Relaxed structures from a DFT study of an adlayer of NO on Ru(10-15)

They can include metastable forms and reference structures, such as a clean host or a free molecule. Learned potentials proposed many of the starting structures, and made any amorphous part.

A slab (N24O24Ru80), relaxed in rev-vdW-DF2 with the first 40 atoms held:
128
Lattice="12.5651 0 0 -1.1695 10.7792 0 0 0 22.5" pbc="T T F"
Ru 6.883 0.747 6
Ru 6.591 3.442 6
Ru 6.299 6.136 6
Ru 6.006 8.831 6
Ru 0.308 0.034 6.134
Ru 0.016 2.728 6.134
Ru -0.276 5.423 6.134
Ru -0.569 8.118 6.134
Ru 4.544 1.856 6.804
Ru 4.252 4.551 6.804
Ru 3.96 7.246 6.804
Ru 3.667 9.941 6.804
Ru 10.535 1.143 6.937
Ru 10.242 3.838 6.937
Ru 9.95 6.533 6.937
Ru 9.657 9.227 6.937
Ru 2.498 0.271 7.607
Ru 2.205 2.966 7.607
Ru 1.913 5.661 7.607
Ru 1.621 8.355 7.607
Ru 8.196 2.252 7.741
Ru 7.903 4.947 7.741
Ru 7.611 7.642 7.741
Ru 7.318 10.337 7.741
Ru 0.159 1.381 8.411
Ru -0.134 4.075 8.411
Ru -0.426 6.77 8.411
Ru -0.718 9.465 8.411
Ru 6.149 0.667 8.544
Ru 5.857 3.362 8.544
Ru 5.564 6.057 8.544
Ru 5.272 8.752 8.544
Ru 10.385 2.49 9.214
Ru 10.092 5.185 9.214
Ru 9.8 7.88 9.214
Ru 9.508 10.574 9.214
Ru 3.81 1.777 9.348
Ru 3.518 4.471 9.348
Ru 3.225 7.166 9.348
Ru 2.933 9.861 9.348
Ru 8.352 0.914 9.99
Ru 8.057 3.603 9.985
Ru 7.759 6.303 9.989
Ru 7.471 8.998 9.992
Ru 1.477 2.848 10.098
Ru 1.166 5.595 10.099
Ru 1.752 0.176 10.155
Ru 0.876 8.257 10.175
Ru 5.96 2.03 10.8
Ru 5.675 4.712 10.793
Ru 5.373 7.411 10.799
Ru 5.096 10.104 10.795
Ru 11.981 1.277 10.913
Ru 11.643 3.978 10.889
Ru 11.415 6.675 10.923
Ru 11.117 9.365 10.917
Ru 3.961 0.436 11.538
Ru 3.67 3.119 11.543
Ru 3.103 8.545 11.53
Ru 3.446 5.8 11.588
Ru 9.663 2.412 11.837
Ru 9.367 5.105 11.834
Ru 9.085 7.801 11.832
Ru 8.792 10.499 11.838
Ru 1.229 4.121 12.282
Ru 1.747 1.557 12.476
Ru 0.906 9.62 12.526
Ru 7.509 0.844 12.602
Ru 7.223 3.542 12.608
Ru 6.913 6.226 12.61
Ru 6.629 8.921 12.614
Ru 1.231 6.95 12.673
N 2.364 5.374 13.184
N 9.389 1.019 13.323
Ru 11.938 2.595 13.34
N 9.097 3.707 13.323
Ru 11.646 5.282 13.344
N 8.797 6.41 13.31
Ru 11.383 7.968 13.318
N 8.509 9.101 13.311
Ru 11.077 10.668 13.316
Ru 5.116 2.066 13.634
Ru 4.23 10.138 13.621
Ru 4.483 7.474 13.73
N 3.091 2.214 13.816
Ru 4.855 4.804 13.824
N 2.228 10.218 13.894
N 7.099 2.182 14.149
N 6.513 7.566 14.145
N 6.236 10.267 14.143
N 6.825 4.869 14.165
N 2.507 7.594 14.165
N 0.705 1.297 14.274
N 0.426 4.028 14.259
O 2.83 5.029 14.325
N -0.188 9.385 14.291
N 0.082 6.683 14.371
O 9.549 1.022 14.537
O 9.263 3.705 14.536
O 8.961 6.426 14.525
O 8.67 9.107 14.528
O 2.774 2.659 14.891
N 11.098 2.471 15.018
N 10.736 5.156 14.988
N 10.44 7.87 14.964
O 1.93 10.631 14.991
N 10.172 10.56 14.968
N 5.245 0.741 15.081
N 4.437 8.855 15.126
N 4.982 3.415 15.176
N 4.652 6.147 15.229
O 7.509 2.216 15.282
O 7.267 4.907 15.291
O 6.921 7.594 15.28
O 2.204 7.908 15.272
O 6.64 10.318 15.277
O 1.011 1.294 15.44
O 0.806 4.084 15.401
O 0.088 9.378 15.466
O 0.333 6.663 15.55
O 10.835 5.14 16.139
O 10.55 7.864 16.114
O 10.274 10.563 16.12
O 5.45 0.751 16.239
O 11.221 2.511 16.167
O 5.128 3.363 16.343
O 4.63 8.91 16.285
O 4.555 6.179 16.401

A slab (N24O24Ru80), relaxed in rev-vdW-DF2 with the first 40 atoms held:
128
Lattice="12.5651 0 0 -1.1695 10.7792 0 0 0 22.5" pbc="T T F"
Ru 6.883 0.747 6
Ru 6.591 3.442 6
Ru 6.299 6.136 6
Ru 6.006 8.831 6
Ru 0.308 0.034 6.134
Ru 0.016 2.728 6.134
Ru -0.276 5.423 6.134
Ru -0.569 8.118 6.134
Ru 4.544 1.856 6.804
Ru 4.252 4.551 6.804
Ru 3.96 7.246 6.804
Ru 3.667 9.941 6.804
Ru 10.535 1.143 6.937
Ru 10.242 3.838 6.937
Ru 9.95 6.533 6.937
Ru 9.657 9.227 6.937
Ru 2.498 0.271 7.607
Ru 2.205 2.966 7.607
Ru 1.913 5.661 7.607
Ru 1.621 8.355 7.607
Ru 8.196 2.252 7.741
Ru 7.903 4.947 7.741
Ru 7.611 7.642 7.741
Ru 7.318 10.337 7.741
Ru 0.159 1.381 8.411
Ru -0.134 4.075 8.411
Ru -0.426 6.77 8.411
Ru -0.718 9.465 8.411
Ru 6.149 0.667 8.544
Ru 5.857 3.362 8.544
Ru 5.564 6.057 8.544
Ru 5.272 8.752 8.544
Ru 10.385 2.49 9.214
Ru 10.092 5.185 9.214
Ru 9.8 7.88 9.214
Ru 9.508 10.574 9.214
Ru 3.81 1.777 9.348
Ru 3.518 4.471 9.348
Ru 3.225 7.166 9.348
Ru 2.933 9.861 9.348
Ru 8.355 0.906 9.991
Ru 8.063 3.601 9.991
Ru 7.771 6.296 9.99
Ru 7.479 8.99 9.991
Ru 1.785 0.193 10.098
Ru 1.493 2.888 10.098
Ru 1.201 5.583 10.098
Ru 0.908 8.278 10.098
Ru 5.969 2.011 10.809
Ru 5.677 4.706 10.809
Ru 5.385 7.401 10.809
Ru 5.093 10.096 10.809
Ru 11.976 1.299 10.91
Ru 11.684 3.994 10.91
Ru 11.392 6.689 10.911
Ru 11.1 9.383 10.91
Ru 3.982 0.432 11.695
Ru 3.69 3.127 11.695
Ru 3.398 5.822 11.695
Ru 3.105 8.516 11.695
Ru 9.706 2.416 11.846
Ru 9.414 5.111 11.847
Ru 9.121 7.805 11.848
Ru 8.829 10.5 11.847
Ru 1.601 1.536 12.405
Ru 1.308 4.231 12.404
Ru 1.016 6.926 12.404
Ru 0.724 9.621 12.405
Ru 7.594 0.824 12.589
Ru 7.301 3.518 12.589
Ru 7.009 6.213 12.589
Ru 6.716 8.908 12.589
N 9.44 1.023 13.337
N 9.148 3.718 13.337
N 8.855 6.413 13.337
N 8.563 9.107 13.337
N 2.869 0.311 13.407
Ru 11.926 2.656 13.392
N 2.577 3.006 13.407
Ru 11.633 5.351 13.393
N 2.284 5.7 13.406
Ru 11.341 8.046 13.395
N 1.992 8.395 13.407
Ru 11.048 10.741 13.394
Ru 5.353 1.944 13.499
Ru 5.06 4.64 13.5
Ru 4.767 7.334 13.502
Ru 4.475 10.028 13.5
N 7.177 2.142 14.188
N 6.885 4.836 14.187
N 6.592 7.531 14.187
N 6.3 10.226 14.187
N 0.66 1.434 14.327
N 0.367 4.129 14.327
N 0.075 6.823 14.328
N -0.217 9.518 14.327
O 3.064 0.333 14.608
O 9.565 1.037 14.555
O 2.772 3.027 14.608
O 9.273 3.731 14.555
O 2.479 5.721 14.607
O 8.98 6.426 14.555
O 2.187 8.416 14.608
O 8.688 9.121 14.555
N 5.208 0.564 14.942
N 4.915 3.261 14.942
N 4.624 5.955 14.943
N 4.332 8.65 14.944
N 11.052 2.562 15.052
N 10.76 5.256 15.052
N 10.469 7.951 15.053
N 10.175 10.646 15.053
O 7.537 2.18 15.335
O 7.245 4.875 15.334
O 6.953 7.57 15.334
O 6.66 10.265 15.334
O 1.059 1.478 15.46
O 0.767 4.172 15.46
O 0.476 6.867 15.46
O 0.184 9.562 15.46
O 5.3 0.575 16.116
O 5.007 3.27 16.116
O 4.713 5.964 16.117
O 4.421 8.661 16.118
O 11.157 2.573 16.204
O 10.864 5.267 16.204
O 10.57 7.962 16.205
O 10.279 10.657 16.205

A slab (N24O24Ru80), relaxed in rev-vdW-DF2 with the first 40 atoms held:
128
Lattice="12.5651 0 0 -1.1695 10.7792 0 0 0 22.5" pbc="T T F"
Ru 6.883 0.747 6
Ru 6.591 3.442 6
Ru 6.299 6.136 6
Ru 6.006 8.831 6
Ru 0.308 0.034 6.134
Ru 0.016 2.728 6.134
Ru -0.276 5.423 6.134
Ru -0.569 8.118 6.134
Ru 4.544 1.856 6.804
Ru 4.252 4.551 6.804
Ru 3.96 7.246 6.804
Ru 3.667 9.941 6.804
Ru 10.535 1.143 6.937
Ru 10.242 3.838 6.937
Ru 9.95 6.533 6.937
Ru 9.657 9.227 6.937
Ru 2.498 0.271 7.607
Ru 2.205 2.966 7.607
Ru 1.913 5.661 7.607
Ru 1.621 8.355 7.607
Ru 8.196 2.252 7.741
Ru 7.903 4.947 7.741
Ru 7.611 7.642 7.741
Ru 7.318 10.337 7.741
Ru 0.159 1.381 8.411
Ru -0.134 4.075 8.411
Ru -0.426 6.77 8.411
Ru -0.718 9.465 8.411
Ru 6.149 0.667 8.544
Ru 5.857 3.362 8.544
Ru 5.564 6.057 8.544
Ru 5.272 8.752 8.544
Ru 10.385 2.49 9.214
Ru 10.092 5.185 9.214
Ru 9.8 7.88 9.214
Ru 9.508 10.574 9.214
Ru 3.81 1.777 9.348
Ru 3.518 4.471 9.348
Ru 3.225 7.166 9.348
Ru 2.933 9.861 9.348
Ru 8.343 0.909 9.987
Ru 8.051 3.604 9.986
Ru 7.758 6.299 9.987
Ru 7.466 8.993 9.986
Ru 1.741 0.186 10.164
Ru 1.449 2.881 10.164
Ru 1.157 5.576 10.164
Ru 0.864 8.271 10.164
Ru 5.962 2.016 10.796
Ru 5.669 4.711 10.796
Ru 5.377 7.405 10.796
Ru 5.084 10.101 10.796
Ru 11.991 1.28 10.916
Ru 11.698 3.975 10.916
Ru 11.406 6.67 10.916
Ru 11.114 9.365 10.916
Ru 3.953 0.44 11.516
Ru 3.661 3.135 11.516
Ru 3.368 5.83 11.516
Ru 3.076 8.524 11.516
Ru 9.659 2.401 11.825
Ru 9.366 5.096 11.824
Ru 9.074 7.791 11.825
Ru 8.781 10.486 11.824
Ru 7.492 0.823 12.609
Ru 1.774 1.551 12.551
Ru 7.2 3.517 12.609
Ru 1.482 4.246 12.55
Ru 6.908 6.212 12.609
Ru 1.19 6.94 12.551
Ru 6.615 8.907 12.609
Ru 0.897 9.635 12.551
N 9.372 1.003 13.298
Ru 11.934 2.576 13.302
N 9.079 3.697 13.298
Ru 11.641 5.271 13.302
N 8.787 6.392 13.298
Ru 11.349 7.965 13.302
N 8.494 9.087 13.298
Ru 11.056 10.66 13.302
Ru 5.065 1.981 13.614
Ru 4.773 4.676 13.614
Ru 4.48 7.371 13.615
Ru 4.188 10.066 13.615
N 3.063 2.029 13.973
N 2.77 4.724 13.972
N 2.478 7.419 13.973
N 2.186 10.113 13.973
N 7.088 2.154 14.135
N 6.796 4.848 14.135
N 6.503 7.543 14.135
N 6.211 10.238 14.135
N 0.645 1.284 14.298
N 0.353 3.979 14.297
N 0.061 6.674 14.298
N -0.231 9.369 14.297
O 9.526 1.006 14.519
O 9.234 3.701 14.518
O 8.941 6.396 14.519
O 8.649 9.091 14.518
N 11 2.447 14.95
N 10.707 5.142 14.95
N 10.416 7.837 14.95
N 10.122 10.531 14.95
N 5.256 0.674 15.065
O 2.8 2.399 15.087
N 4.964 3.369 15.065
O 2.508 5.094 15.086
N 4.671 6.064 15.065
O 2.214 7.789 15.087
N 4.379 8.759 15.065
O 1.923 10.484 15.087
O 7.473 2.196 15.275
O 7.181 4.89 15.275
O 6.888 7.585 15.275
O 6.596 10.28 15.275
O 0.904 1.264 15.475
O 0.613 3.959 15.474
O 0.319 6.653 15.475
O 0.028 9.348 15.474
O 11.108 2.445 16.101
O 10.815 5.139 16.101
O 10.523 7.835 16.101
O 10.23 10.529 16.101
O 5.422 0.698 16.229
O 5.131 3.393 16.229
O 4.837 6.088 16.229
O 4.546 8.782 16.229
